Relaxed surfaces of GaTi3Co4 (P4/mmm)

Miller indices refer to the conventional cell with roughly a = 4.2 Å, c = 5.9 Å. A slab's termination, or an adsorbate's site, needn't be the most stable one. Unless it was free, the lattice is the bulk crystal's, which may come from another functional.

A (112) slab (20 Co, 5 Ga and 15 Ti atoms, net moment 10.5 μB), relaxed in r2SCAN:
40
Lattice="5.8995 0 0 0 8.3468 0 0 0 23.0855" pbc="T T F"
Ti 0 0.001 7.264
Ti 2.95 0.097 7.336
Ti 2.95 4.076 7.425
Ga 0 4.196 7.415
Co 1.372 2.042 7.538
Co 4.527 2.042 7.538
Co 1.489 6.297 7.503
Co 4.41 6.297 7.503
Ti 0 6.287 9.433
Ti 2.95 6.278 9.399
Co 1.486 8.337 9.408
Co 4.413 8.337 9.408
Ti 0 2.061 9.484
Ga 2.95 2.078 9.494
Co 1.494 4.188 9.492
Co 4.405 4.188 9.492
Ga 0 0.007 11.543
Ti 2.95 0.007 11.543
Ti 0 4.181 11.543
Ti 2.95 4.181 11.543
Co 1.476 6.248 11.5
Co 4.423 6.248 11.5
Co 1.476 2.114 11.585
Co 4.423 2.114 11.585
Co 1.494 4.174 13.594
Co 4.405 4.174 13.594
Ti 0 6.3 13.601
Ga 2.95 6.283 13.591
Co 1.486 0.025 13.677
Co 4.413 0.025 13.677
Ti 0 2.075 13.653
Ti 2.95 2.083 13.687
Co 1.372 6.319 15.548
Co 4.527 6.319 15.548
Co 1.489 2.064 15.582
Co 4.41 2.064 15.582
Ga 0 4.165 15.671
Ti 2.95 4.285 15.661
Ti 2.95 8.264 15.749
Ti 0 0.013 15.821

A (100) slab (12 Co, 3 Ga and 9 Ti atoms, net moment 7 μB), relaxed in r2SCAN with the first 8 atoms held:
24
Lattice="4.1715 0 0 0 5.9046 0 0 0 25.1289" pbc="T T F"
Ti 2.086 0 11.522
Co 0 1.504 11.522
Ti 2.086 2.952 11.522
Co 0 4.401 11.522
Ga 0 0 13.607
Co 2.086 1.504 13.607
Ti 0 2.952 13.607
Co 2.086 4.401 13.607
Ti 2.086 2.952 7.22
Ti 2.086 0 7.409
Co 0 1.498 7.516
Co 0 4.407 7.516
Co 2.086 1.52 9.43
Ti 0 2.952 9.406
Co 2.086 4.385 9.43
Ga 0 0 9.484
Ti 2.086 0 15.682
Co 0 1.535 15.711
Ti 2.086 2.952 15.738
Co 0 4.37 15.711
Co 2.086 1.447 17.603
Co 2.086 4.458 17.603
Ga 0 0 17.772
Ti 0 2.952 17.82

A (312) slab (36 Co, 9 Ga and 27 Ti atoms, net moment 22.2 μB), relaxed in r2SCAN:
72
Lattice="8.3468 0 0 0.0073 10.2211 0 0 0 24.3576" pbc="T T F"
Ti 4.059 1.599 7.437
Ti 0.014 6.792 7.354
Ti 0.057 1.795 7.531
Ga 4.169 6.776 7.495
Co 4.219 4.233 7.584
Co 8.32 4.421 7.577
Co 0.05 9.41 7.565
Co 4.172 9.257 7.712
Ti 6.277 10.176 8.396
Co 6.228 2.504 8.536
Ti 2.075 5.09 8.472
Co 2.138 2.56 8.628
Ti 6.277 5.132 8.553
Co 2.019 7.616 8.62
Co 6.322 7.671 8.555
Ga 2.104 10.206 8.602
Co 4.178 0.907 9.722
Ti 4.184 3.43 9.746
Co 0.001 0.876 9.767
Ga 8.34 3.438 9.836
Co 0.03 6.017 9.751
Co 4.151 5.951 9.85
Ti 4.207 8.537 9.808
Ti 8.336 8.531 9.762
Ti 6.248 1.693 10.935
Co 2.108 4.293 10.948
Ti 2.089 6.822 10.947
Co 6.31 9.406 10.946
Ti 2.103 1.717 11.002
Co 6.24 4.254 10.997
Ga 6.268 6.818 10.981
Co 2.064 9.37 11.034
Co 4.206 2.567 12.145
Co 8.318 2.526 12.183
Ti 4.173 5.108 12.179
Ti 8.347 5.108 12.179
Co 4.141 7.648 12.213
Co 0.029 7.689 12.175
Ga 4.177 10.218 12.179
Ti 8.35 10.218 12.179
Co 6.283 0.845 13.324
Co 2.037 0.809 13.412
Ga 2.079 3.397 13.377
Ti 6.257 3.393 13.41
Co 6.239 5.922 13.409
Co 2.106 5.961 13.361
Ti 2.099 8.522 13.423
Ti 6.244 8.499 13.356
Ti 4.14 1.679 14.55
Co 4.196 4.264 14.508
Ga 0.007 6.777 14.522
Ti 0.01 1.684 14.596
Co 8.317 4.198 14.607
Ti 4.163 6.785 14.612
Co 4.169 9.308 14.636
Co 8.345 9.339 14.59
Co 6.328 2.599 15.738
Co 6.209 7.655 15.73
Ga 6.243 0.01 15.756
Co 2.025 2.545 15.802
Ti 2.07 5.084 15.805
Co 2.119 7.711 15.821
Ti 6.272 5.125 15.885
Ti 2.07 0.039 15.962
Co 4.175 0.958 16.645
Co 8.296 0.805 16.792
Co 0.027 5.794 16.78
Co 4.127 5.983 16.774
Ti 8.29 8.42 16.826
Ga 4.178 3.439 16.863
Ti 4.288 8.616 16.921
Ti 8.333 3.423 17.003

A (212) slab (28 Co, 7 Ga and 21 Ti atoms, net moment 16.4 μB), relaxed in r2SCAN with the first 24 atoms held:
56
Lattice="7.2296 0 0 -2.407 9.012 0 0 0 24.9804" pbc="T T F"
Ti 6.03 0.645 10.519
Co -0.016 2.892 10.504
Ti 1.212 5.151 10.519
Co 2.44 7.41 10.534
Co 3.644 0.973 11.322
Ti 4.827 3.22 11.307
Co -1.22 5.467 11.293
Ga 0.008 7.726 11.307
Ti 1.212 1.289 12.096
Co 2.44 3.548 12.111
Ti 3.623 5.795 12.096
Co 4.806 8.042 12.081
Co 6.01 1.605 12.87
Ga 0.008 3.864 12.884
Co 1.236 6.123 12.899
Ti 2.42 8.37 12.884
Ti 3.623 1.933 13.673
Co 4.806 4.18 13.658
Ti -1.195 6.439 13.673
Co 0.033 8.698 13.688
Co 3.603 6.755 14.447
Ga 0.008 0.002 14.462
Co 1.236 2.261 14.476
Ti 2.42 4.508 14.462
Ti -1.144 8.382 7.378
Ti 3.537 3.869 7.547
Co 2.307 1.515 7.598
Co 4.686 6.142 7.612
Ti 0.034 1.961 8.13
Ga 2.342 6.469 8.171
Co 3.761 8.68 8.307
Co 1.207 4.194 8.364
Ti -1.166 4.541 8.787
Ti 3.63 0.004 8.909
Co -0.023 6.764 8.946
Co 4.827 2.283 8.979
Co 1.191 0.312 9.707
Ti 4.847 7.076 9.741
Ga 2.406 2.566 9.815
Co 3.646 4.821 9.765
Co 4.805 0.288 15.175
Ti 6.062 2.587 15.205
Co 0.012 4.861 15.295
Ti 1.215 7.089 15.274
Co 3.59 2.874 15.946
Co -1.15 7.372 15.982
Ti 2.377 0.629 16.124
Ga 4.753 5.142 16.063
Co -0.002 1.085 16.675
Co 2.261 5.488 16.735
Ti 3.706 7.803 16.791
Ti 1.225 3.209 16.939
Co 6.099 3.445 17.293
Co 1.381 8.016 17.382
Ga 4.826 1.283 17.471
Ti -0.141 5.767 17.513

A (214) slab (36 Co, 9 Ga and 27 Ti atoms, net moment 20.4 μB), relaxed in r2SCAN with the first 32 atoms held:
72
Lattice="9.3279 0 0 3.7311 9.5158 0 0 0 24.5827" pbc="T T F"
Co 5.597 2.39 10.244
Ti 6.53 4.751 10.266
Co 7.462 7.113 10.287
Ti 8.395 9.509 10.266
Ga 7.462 0.725 10.844
Co 8.395 3.121 10.823
Ti 9.328 5.483 10.844
Co 10.261 7.845 10.866
Ti 0.933 1.457 11.423
Co 1.866 3.853 11.402
Ti 2.798 6.214 11.423
Co 3.731 8.576 11.445
Ga 3.731 2.188 12.002
Co 4.664 4.584 11.98
Ti 5.597 6.946 12.002
Co 6.53 9.308 12.023
Co 5.597 0.524 12.602
Ti 6.53 2.92 12.581
Co 7.462 5.316 12.559
Ti 8.395 7.677 12.581
Co 10.261 6.047 13.138
Co 8.395 1.255 13.181
Ga 9.328 3.651 13.16
Ti 11.193 8.409 13.16
Ti 2.798 4.383 13.738
Co 3.731 6.779 13.717
Ti 4.664 9.14 13.738
Co 1.866 1.987 13.76
Ti 3.731 0.356 14.317
Co 4.664 2.718 14.339
Ga 5.597 5.114 14.317
Co 6.53 7.51 14.296
Ti 1.851 0.982 7.498
Co 2.868 3.429 7.546
Ga 3.801 5.8 7.529
Co 4.706 8.081 7.574
Ti 4.684 1.822 7.851
Ti 6.55 6.648 7.996
Co 5.632 4.171 8.138
Co 7.466 9.049 8.112
Ti 7.486 2.46 8.53
Ga 9.315 7.304 8.561
Co 6.377 0.222 8.657
Co 8.349 4.909 8.703
Ti 10.237 3.334 8.969
Co 9.384 0.92 9.134
Ti 12.097 8.11 9.062
Co 11.203 5.675 9.177
Co 2.785 1.636 9.633
Ti 3.727 3.978 9.702
Co 4.689 6.414 9.774
Ga 5.605 8.773 9.762
Ti 8.406 5.818 14.849
Ti 6.533 1.105 14.929
Co 7.467 3.465 14.934
Co 9.375 8.234 14.863
Co 12.113 8.925 15.448
Ti 9.345 1.79 15.519
Co 10.255 4.177 15.484
Ga 11.213 6.521 15.511
Co 1.897 0.157 15.878
Co 3.712 4.828 15.909
Ti 4.688 7.254 16.043
Ti 2.768 2.563 16.155
Co 4.68 0.906 16.459
Co 6.679 5.648 16.503
Ti 5.582 3.372 16.635
Ga 7.434 8.066 16.616
Co 9.134 6.278 16.942
Co 7.373 1.705 17.019
Ti 10.196 8.644 17.072
Ti 8.464 3.965 17.191

A (213) slab (32 Co, 8 Ga and 24 Ti atoms, net moment 18.8 μB), relaxed in r2SCAN with the first 24 atoms held:
64
Lattice="8.3468 0 0 2.0849 9.0919 0 0 0 25.4942" pbc="T T F"
Co 6.283 6.215 10.735
Ti 4.177 7.655 11.055
Ti 8.35 7.655 11.055
Co 8.333 0.003 11.374
Co 6.283 9.086 11.412
Ga 2.092 1.434 11.732
Ti 6.266 1.434 11.732
Co 4.198 2.865 12.089
Co 8.333 2.874 12.051
Ti 2.092 4.305 12.409
Ti 6.266 4.305 12.409
Co 8.333 5.745 12.728
Co 4.198 5.736 12.766
Ga 2.092 7.176 13.086
Ti 6.266 7.176 13.086
Co 4.198 8.607 13.443
Co 8.333 8.616 13.405
Ti 4.181 0.955 13.763
Ti 8.354 0.955 13.763
Co 2.113 2.386 14.12
Co 6.248 2.395 14.082
Ti 4.181 3.826 14.44
Ga 8.354 3.826 14.44
Co 6.248 5.266 14.759
Co 8.264 1.169 7.536
Ti 2.18 2.416 7.692
Ga 6.201 2.485 7.838
Co 4.102 3.764 8.245
Co 8.421 3.8 8.156
Ti 2.18 5.276 8.328
Ti 6.171 5.283 8.39
Co 8.375 6.658 8.832
Co 4.144 6.757 8.879
Ti 2.082 8.156 8.919
Ga 6.27 8.137 9.028
Co 2.042 0.465 9.344
Co 6.294 0.473 9.436
Ti 4.173 1.843 9.656
Ti 8.376 1.915 9.716
Co 2.091 3.354 9.995
Co 6.271 3.406 10.127
Ti 8.37 4.802 10.335
Ga 4.161 4.796 10.441
Co 2.077 6.232 10.682
Co 2.113 5.241 14.813
Ti 4.149 6.696 15.138
Ti 8.386 6.668 15.079
Co 6.266 8.145 15.421
Co 2.095 8.142 15.51
Ti 2.101 0.485 15.831
Ga 6.262 0.517 15.776
Co 4.16 1.932 16.128
Co 8.386 1.88 16.102
Ti 6.347 3.329 16.478
Ti 2.032 3.358 16.482
Co 4.184 4.8 16.641
Co 8.397 4.889 16.681
Ga 6.251 6.193 17.139
Co 8.425 7.561 17.227
Ti 2.089 6.206 17.268
Co 4.131 7.711 17.35
Ti 8.178 0.024 17.698
Ti 6.426 8.957 17.684
Co 2.161 1.249 17.968

A (213) slab (32 Co, 8 Ga and 24 Ti atoms, net moment 18.2 μB), relaxed in r2SCAN with the first 24 atoms held:
64
Lattice="8.3468 0 0 2.0849 9.0919 0 0 0 25.2123" pbc="T T F"
Ga 4.177 4.784 10.735
Ti 8.35 4.784 10.735
Co 2.071 6.224 11.055
Co 6.283 6.215 11.092
Ti 4.177 7.655 11.412
Ti 8.35 7.655 11.412
Co 8.333 0.003 11.732
Co 6.283 9.086 11.769
Ga 2.092 1.434 12.089
Ti 6.266 1.434 12.089
Co 4.198 2.865 12.446
Co 8.333 2.874 12.409
Ti 2.092 4.305 12.766
Ti 6.266 4.305 12.766
Co 4.198 5.736 13.123
Co 8.333 5.745 13.086
Ga 2.092 7.176 13.443
Ti 6.266 7.176 13.443
Co 4.198 8.607 13.8
Co 8.333 8.616 13.763
Ti 4.181 0.955 14.12
Ti 8.354 0.955 14.12
Co 6.248 2.395 14.44
Co 2.113 2.386 14.477
Ti 4.283 8.571 7.507
Ti 8.252 8.737 7.522
Co 8.387 0.921 7.888
Co 4.101 1.027 7.922
Ti 2.085 2.421 7.918
Ga 6.281 2.431 8.054
Co 4.124 3.723 8.496
Co 8.359 3.828 8.552
Ti 2.154 5.294 8.666
Ti 6.182 5.285 8.702
Co 8.357 6.696 9.115
Co 4.146 6.754 9.134
Ti 2.08 8.096 9.293
Ga 6.268 8.103 9.399
Co 2.09 0.468 9.672
Co 6.263 0.462 9.756
Ti 4.143 1.939 10.087
Ti 8.385 1.906 10.054
Co 2.072 3.389 10.346
Co 6.282 3.358 10.439
Ti 4.166 3.81 14.83
Ga 8.37 3.823 14.752
Co 6.254 5.21 15.052
Co 2.112 5.246 15.185
Ti 8.379 6.708 15.432
Ti 4.153 6.711 15.465
Co 6.246 8.135 15.768
Co 2.097 8.159 15.913
Ga 6.264 0.504 16.156
Ti 2.104 0.472 16.251
Co 8.409 1.886 16.305
Co 4.167 1.965 16.34
Ti 6.347 3.337 16.785
Ti 2.023 3.341 16.851
Co 4.144 4.797 17.01
Co 8.426 4.874 16.991
Ga 6.291 6.113 17.372
Ti 2.085 6.178 17.521
Co 8.318 7.519 17.575
Co 4.264 7.455 17.653

A (102) slab (20 Co, 5 Ga and 15 Ti atoms, net moment 12.2 μB), relaxed in r2SCAN with the first 16 atoms held:
40
Lattice="4.1715 0 0 0 10.2212 0 0 0 25.5891" pbc="T T F"
Co 2.086 0.875 11.01
Ti 2.086 3.414 10.987
Co 2.086 5.953 10.965
Ti 2.086 8.525 10.987
Ti 0 1.711 12.192
Co 0 4.251 12.17
Ga 0 6.822 12.192
Co 0 9.393 12.215
Ti 2.086 0.009 13.397
Co 2.086 2.548 13.375
Ti 2.086 5.12 13.397
Co 2.086 7.691 13.419
Co 0 0.846 14.58
Ga 0 3.417 14.602
Co 0 5.988 14.624
Ti 0 8.528 14.602
Ga 0 3.415 7.538
Co 0 5.969 7.541
Ti 0 8.624 7.496
Co 0 0.952 7.559
Ti 2.086 6.801 8.439
Ti 2.086 1.678 8.54
Co 2.086 9.354 8.594
Co 2.086 4.262 8.678
Co 0 7.699 9.73
Ga 0 0.028 9.84
Ti 0 5.162 9.794
Co 0 2.57 9.881
Ti 2.086 1.747 15.803
Ti 2.086 6.823 15.839
Co 2.086 9.351 15.816
Co 2.086 4.274 15.852
Co 0 7.746 16.997
Ga 0 0.083 17.066
Co 0 2.627 17.094
Ti 0 5.138 17.062
Co 2.086 1.062 17.9
Co 2.086 6.01 18.02
Ti 2.086 8.723 18.09
Ti 2.086 3.476 18.219

A (114) slab (32 Co, 8 Ga and 24 Ti atoms, net moment 20.8 μB), relaxed in r2SCAN:
64
Lattice="5.8995 0 0 0 13.1939 0 0 0 25.2116" pbc="T T F"
Co 1.46 12.651 7.481
Co 4.439 12.651 7.481
Ti 2.95 1.391 7.924
Ti 0 1.425 8.084
Ti 2.95 7.866 8.056
Ga 0 7.969 8.085
Co 1.509 9.836 8.727
Co 4.39 9.836 8.727
Co 1.552 3.207 8.826
Co 4.348 3.207 8.826
Ti 0 5.224 9.229
Ti 0 11.875 9.195
Ga 2.95 5.227 9.32
Ti 2.95 11.936 9.288
Co 1.463 0.677 9.978
Co 4.437 0.677 9.978
Co 1.491 7.246 9.973
Co 4.408 7.246 9.973
Ti 0 9.29 10.636
Ti 2.95 9.277 10.59
Ti 2.95 2.61 10.666
Ga 0 2.652 10.693
Co 1.455 4.667 11.309
Co 4.445 4.667 11.309
Co 1.481 11.233 11.263
Co 4.418 11.233 11.263
Ti 0 6.607 11.925
Ti 2.95 6.606 11.946
Ti 0 13.185 11.939
Ga 2.95 0.006 11.968
Co 1.479 8.573 12.541
Co 4.421 8.573 12.541
Co 1.471 1.993 12.671
Co 4.429 1.993 12.671
Ga 0 10.56 13.243
Ti 0 3.959 13.266
Ti 2.95 3.958 13.286
Ti 2.95 10.574 13.273
Co 1.495 5.898 13.903
Co 4.404 5.898 13.903
Co 1.469 12.526 13.948
Co 4.431 12.526 13.948
Ga 2.95 7.913 14.518
Ti 0 7.955 14.545
Ti 0 1.289 14.622
Ti 2.95 1.275 14.576
Co 1.458 3.319 15.239
Co 4.441 3.319 15.239
Co 1.487 9.889 15.233
Co 4.413 9.889 15.233
Ga 0 5.338 15.892
Ti 0 11.823 15.924
Ti 2.95 5.342 15.982
Ti 2.95 11.884 16.016
Co 1.398 7.358 16.385
Co 4.501 7.358 16.385
Co 1.441 0.729 16.485
Co 4.459 0.729 16.485
Ga 2.95 2.596 17.127
Ti 2.95 9.14 17.127
Ti 0 2.7 17.155
Ti 0 9.174 17.287
Co 1.49 11.108 17.73
Co 4.41 11.108 17.73

A (311) slab (32 Co, 8 Ga and 24 Ti atoms, net moment 18.9 μB), relaxed in r2SCAN with the first 24 atoms held:
64
Lattice="7.2296 0 0 -0.0084 11.0396 0 0 0 24.6835" pbc="T T F"
Ti 4.818 3.154 10.569
Ti 1.199 8.673 10.569
Co 2.432 2.35 10.896
Co 6.042 7.87 10.896
Ga 0 1.576 11.212
Ti 3.611 7.096 11.212
Co 4.798 0.802 11.528
Co 1.179 6.322 11.528
Ti 2.411 -0.001 11.856
Ti 6.022 5.519 11.856
Co 3.635 4.716 12.184
Co 0.016 10.235 12.184
Ti 1.204 3.942 12.5
Ga 4.814 9.461 12.5
Co 6.002 3.168 12.816
Co 2.383 8.688 12.816
Ti 3.615 2.364 13.143
Ti -0.004 7.884 13.143
Co 1.228 1.561 13.471
Co 4.839 7.081 13.471
Ti 6.026 0.787 13.787
Ga 2.407 6.307 13.787
Co 3.594 0.013 14.103
Co 7.205 5.533 14.103
Ti 3.441 5.567 7.594
Ga 0.035 11.038 7.575
Ti 6.018 3.849 7.943
Co 1.107 4.61 7.946
Ti 2.445 9.411 8.013
Co 4.933 10.249 7.956
Co 3.613 3.305 8.481
Co 0.047 8.79 8.503
Ti 1.239 2.384 8.645
Ga 4.86 7.893 8.623
Co 6.035 1.61 8.985
Co 2.402 7.152 9.038
Ti 3.657 0.841 9.09
Ti 7.216 6.313 9.153
Co 4.83 5.523 9.572
Co 1.312 11.006 9.653
Ga 2.379 4.744 10.036
Ti 6.002 10.255 9.981
Co 7.171 3.953 10.241
Co 3.562 9.471 10.22
Ti 4.833 4.737 14.449
Ti 1.202 10.259 14.465
Co 2.463 3.937 14.77
Co 6.044 9.438 14.766
Ga 7.213 3.108 15.02
Ti 3.606 8.632 15.022
Co 4.739 2.388 15.346
Co 1.125 7.938 15.407
Ti 2.385 1.556 15.79
Co 7.197 0.71 15.919
Ti 5.989 7.036 15.857
Co 3.65 6.242 16.001
Ti 1.24 5.551 16.309
Ga 4.787 0.051 16.351
Co 6.114 4.712 16.49
Co 2.411 10.145 16.503
Ti 7.059 9.516 16.923
Ti 3.617 3.95 16.983
Co 1.28 3.305 17.108
Co 4.577 8.665 17.072

A (214) slab (36 Co, 9 Ga and 27 Ti atoms, net moment 21 μB), relaxed in r2SCAN with the first 28 atoms held:
72
Lattice="9.3279 0 0 3.7311 9.5158 0 0 0 25.1184" pbc="T T F"
Co 5.597 2.39 10.801
Ti 6.53 4.751 10.823
Co 7.462 7.113 10.844
Ti 8.395 9.509 10.823
Ga 7.462 0.725 11.402
Co 8.395 3.121 11.38
Ti 9.328 5.483 11.402
Co 10.261 7.845 11.423
Ti 0.933 1.457 11.98
Co 1.866 3.853 11.959
Ti 2.798 6.214 11.98
Co 3.731 8.576 12.002
Co 4.664 4.584 12.538
Ga 3.731 2.188 12.559
Ti 5.597 6.946 12.559
Co 6.53 9.308 12.581
Ti 6.53 2.92 13.138
Co 7.462 5.316 13.116
Ti 8.395 7.677 13.138
Co 5.597 0.524 13.16
Co 8.395 1.255 13.738
Ga 9.328 3.651 13.717
Co 10.261 6.047 13.695
Ti 11.193 8.409 13.717
Co 1.866 1.987 14.317
Ti 2.798 4.383 14.296
Co 3.731 6.779 14.274
Ti 4.664 9.14 14.296
Ti 8.368 0.279 7.47
Co 9.41 2.642 7.501
Ti 1.916 0.964 7.979
Co 2.829 3.413 8.048
Ga 3.771 5.87 8.089
Co 4.531 8.318 8.15
Ti 4.72 1.805 8.405
Ti 6.508 6.687 8.532
Co 5.593 4.207 8.664
Co 7.512 9.022 8.703
Co 6.549 0.21 9.14
Ti 7.462 2.556 9.092
Ga 9.337 7.318 9.089
Co 8.346 4.951 9.18
Ti 10.267 3.315 9.574
Ti 12.058 8.008 9.633
Co 9.319 0.889 9.655
Co 11.199 5.67 9.776
Co 2.81 1.641 10.205
Ti 3.732 3.992 10.228
Co 4.699 6.411 10.32
Ga 5.594 8.789 10.308
Ga 5.594 5.114 14.809
Co 6.524 7.486 14.811
Ti 3.72 0.389 14.865
Co 4.669 2.739 14.938
Co 7.434 3.478 15.45
Co 9.338 8.214 15.363
Ti 6.546 1.098 15.474
Ti 8.438 5.817 15.587
Co 10.412 4.13 15.906
Ti 9.314 1.898 16.044
Ga 11.224 6.524 15.996
Co 12.125 8.956 15.991
Co 1.859 0.21 16.422
Co 3.741 4.819 16.474
Ti 4.639 7.245 16.594
Ti 2.781 2.55 16.726
Co 4.703 0.851 17.015
Co 6.467 5.797 16.972
Ti 5.616 3.339 17.103
Ga 7.374 8.076 17.121
Ti 10.138 8.602 17.598
Co 7.282 1.175 17.652
